Relaxed structures: I4/mmm In(101) on P63/mmc Nb2GaC(0001)

12 cells of In(101) on 13 of Nb2GaC(0001), with [13-1] along [7-5-20]; the film is strained by −1.6% and −2.2% in the plane and +3.3% along its normal. The learned potential PET-MAD placed the film on the substrate, for up to three pairs of terminations. DFT then relaxed up to 6 Å on each side of the interface, with the rest of the substrate held and the rest of the film rigid, and the same atoms of each slab alone.

The interface (C26Ga26In60Nb52), relaxed in r2SCAN+rVV10:
164
Lattice="-3.1261 10.8293 0 -7.8154 -8.122 0 0 0 38.4" pbc="T T F"
Ga -7.812 -6.321 6.857
Ga -6.249 -3.614 6.857
Ga -7.812 -0.906 6.857
Ga -4.686 -0.906 6.857
Ga -1.56 -0.906 6.857
Ga -9.375 1.801 6.857
Ga -6.249 1.801 6.857
Ga -3.123 1.801 6.857
Ga -7.812 4.508 6.857
Ga -4.686 4.508 6.857
Ga -1.56 4.508 6.857
Ga -6.249 7.216 6.857
Ga -3.123 7.216 6.857
Nb -7.817 -4.513 8.959
Nb -4.691 -4.513 8.959
Nb -9.38 -1.805 8.959
Nb -6.254 -1.805 8.959
Nb -3.128 -1.805 8.959
Nb -7.817 0.902 8.959
Nb -4.691 0.902 8.959
Nb -1.565 0.902 8.959
Nb -9.38 3.609 8.959
Nb -6.254 3.609 8.959
Nb -3.128 3.61 8.959
Nb -4.691 6.317 8.959
Nb -3.128 9.024 8.959
C -6.256 -5.415 10.184
C -7.819 -2.708 10.184
C -4.692 -2.708 10.184
C -9.382 0 10.184
C -6.256 0 10.184
C -3.129 0 10.184
C -0.003 0 10.184
C -7.819 2.707 10.184
C -4.692 2.707 10.184
C -1.566 2.707 10.184
C -6.256 5.414 10.184
C -3.129 5.414 10.184
C -4.692 8.122 10.184
Nb -7.818 -6.317 11.409
Nb -6.255 -3.61 11.409
Nb -7.818 -0.903 11.409
Nb -4.692 -0.903 11.409
Nb -1.566 -0.902 11.409
Nb -9.381 1.805 11.409
Nb -6.255 1.805 11.409
Nb -3.129 1.805 11.409
Nb -7.818 4.512 11.409
Nb -4.692 4.512 11.409
Nb -1.566 4.512 11.409
Nb -6.255 7.219 11.409
Nb -3.129 7.219 11.409
Ga -7.815 -4.512 13.571
Ga -4.689 -4.512 13.571
Ga -9.378 -1.805 13.571
Ga -6.252 -1.805 13.571
Ga -3.126 -1.805 13.571
Ga -7.815 0.902 13.571
Ga -4.689 0.902 13.571
Ga -1.563 0.902 13.571
Ga -9.378 3.61 13.571
Ga -6.252 3.61 13.571
Ga -3.126 3.61 13.571
Ga -4.689 6.317 13.571
Ga -3.126 9.024 13.571
Nb -7.814 -6.312 15.738
Nb -6.251 -3.606 15.741
Nb -7.817 -0.905 15.73
Nb -4.686 -0.903 15.729
Nb -1.564 -0.9 15.738
Nb -9.382 1.813 15.73
Nb -6.252 1.812 15.724
Nb -3.122 1.813 15.732
Nb -7.818 4.524 15.738
Nb -4.685 4.522 15.739
Nb -1.566 4.517 15.741
Nb -6.25 7.222 15.746
Nb -3.126 7.222 15.743
C -6.251 -0.014 16.938
C -7.825 2.713 16.946
C -6.251 -5.413 16.977
C -7.812 -2.709 16.973
C -4.688 -2.707 16.976
C -9.364 -0.001 16.974
C -3.133 0.008 16.975
C -10.934 2.707 16.97
C -4.684 2.713 16.951
C -1.565 2.708 16.973
C -6.255 5.405 16.991
C -3.124 5.413 16.983
C -4.684 8.12 16.983
Nb -7.795 0.904 18.131
Nb -4.705 0.905 18.137
Nb -7.821 -4.516 18.177
Nb -4.696 -4.502 18.188
Nb -9.373 -1.816 18.183
Nb -6.25 -1.791 18.179
Nb -3.118 -1.796 18.177
Nb -1.552 0.898 18.17
Nb -9.367 3.605 18.187
Nb -6.262 3.592 18.151
Nb -3.142 3.596 18.188
Nb -4.691 6.314 18.19
Nb -3.11 9.021 18.175
In -7.817 -6.332 20.593
In -6.291 -3.586 20.595
In -1.474 -0.898 20.588
In -4.735 -0.784 20.591
In -7.713 -0.745 20.589
In -3.223 1.749 20.564
In -9.172 1.809 20.574
In -4.785 4.303 20.597
In -7.748 4.424 20.6
In -1.585 4.494 20.596
In -6.278 7.249 20.614
In -3.099 7.192 20.614
In -6.146 0.076 23.317
In -4.645 6.376 23.3
In -3.791 -2.128 23.352
In -9.273 -0.876 23.374
In -3.056 1.014 23.43
In -8.485 2.281 23.434
In -5.405 3.222 23.363
In -7.75 5.45 23.431
In -3.809 9.537 23.439
In -7.731 -6.315 23.519
In -6.9 -3.118 23.472
In -2.231 4.115 23.466
In -8.069 -4.961 26.277
In -4.943 -4.058 26.277
In -7.287 -1.802 26.277
In -4.161 -0.9 26.277
In -1.035 0.003 26.277
In -9.632 0.454 26.277
In -6.506 1.356 26.277
In -3.38 2.259 26.277
In -8.851 3.612 26.277
In -5.724 4.515 26.277
In -2.598 5.417 26.277
In -4.943 7.673 26.277
In -6.227 -5.401 29.015
In -8.572 -3.145 29.015
In -5.446 -2.243 29.015
In -2.32 -1.34 29.015
In -7.79 0.013 29.015
In -4.664 0.916 29.015
In -1.538 1.818 29.015
In -10.135 2.27 29.015
In -7.009 3.172 29.015
In -3.883 4.074 29.015
In -6.227 6.331 29.015
In -3.101 7.233 29.015
In -7.512 -6.732 31.778
In -6.731 -3.574 31.778
In -3.604 -2.671 31.778
In -9.075 -1.318 31.778
In -5.949 -0.415 31.778
In -2.823 0.487 31.778
In -8.294 1.841 31.778
In -5.168 2.743 31.778
In -2.041 3.646 31.778
In -7.512 4.999 31.778
In -4.386 5.902 31.778
In -3.604 9.06 31.778

The strained slab of I4/mmm In(101) alone (In60), relaxed in r2SCAN+rVV10:
60
Lattice="-3.1261 10.8293 0 -7.8154 -8.122 0 0 0 24" pbc="T T F"
In -6.367 -4.733 6.356
In -8.712 -2.477 6.356
In -5.586 -1.575 6.357
In -2.461 -0.671 6.354
In -7.931 0.681 6.354
In -4.806 1.584 6.359
In -1.677 2.485 6.356
In -10.275 2.936 6.355
In -7.149 3.841 6.354
In -4.021 4.739 6.356
In -6.367 6.998 6.353
In -3.243 7.9 6.354
In -7.634 -6.09 9.177
In -6.853 -2.932 9.177
In -3.725 -2.026 9.176
In -9.198 -0.672 9.175
In -6.073 0.227 9.177
In -2.946 1.132 9.177
In -8.413 2.486 9.176
In -5.289 3.389 9.178
In -2.162 4.291 9.176
In -7.633 5.645 9.175
In -4.507 6.548 9.175
In -3.726 9.706 9.175
In -8.182 -4.238 11.99
In -5.056 -3.335 11.99
In -7.4 -1.079 11.99
In -4.274 -0.177 11.99
In -1.148 0.726 11.99
In -9.745 1.177 11.99
In -6.619 2.079 11.99
In -3.493 2.982 11.99
In -8.964 4.335 11.99
In -5.837 5.238 11.99
In -2.711 6.14 11.99
In -5.056 8.396 11.99
In -6.34 -4.678 14.728
In -8.685 -2.422 14.728
In -5.559 -1.52 14.728
In -2.433 -0.617 14.728
In -7.903 0.737 14.728
In -4.777 1.639 14.728
In -1.651 2.541 14.728
In -10.248 2.993 14.728
In -7.122 3.895 14.728
In -3.995 4.797 14.728
In -6.34 7.054 14.728
In -3.214 7.956 14.728
In -7.625 -6.009 17.491
In -6.843 -2.851 17.491
In -3.717 -1.948 17.491
In -9.188 -0.595 17.491
In -6.062 0.308 17.491
In -2.936 1.21 17.491
In -8.406 2.564 17.491
In -5.28 3.466 17.491
In -2.154 4.369 17.491
In -7.625 5.722 17.491
In -4.499 6.625 17.491
In -3.717 9.783 17.491
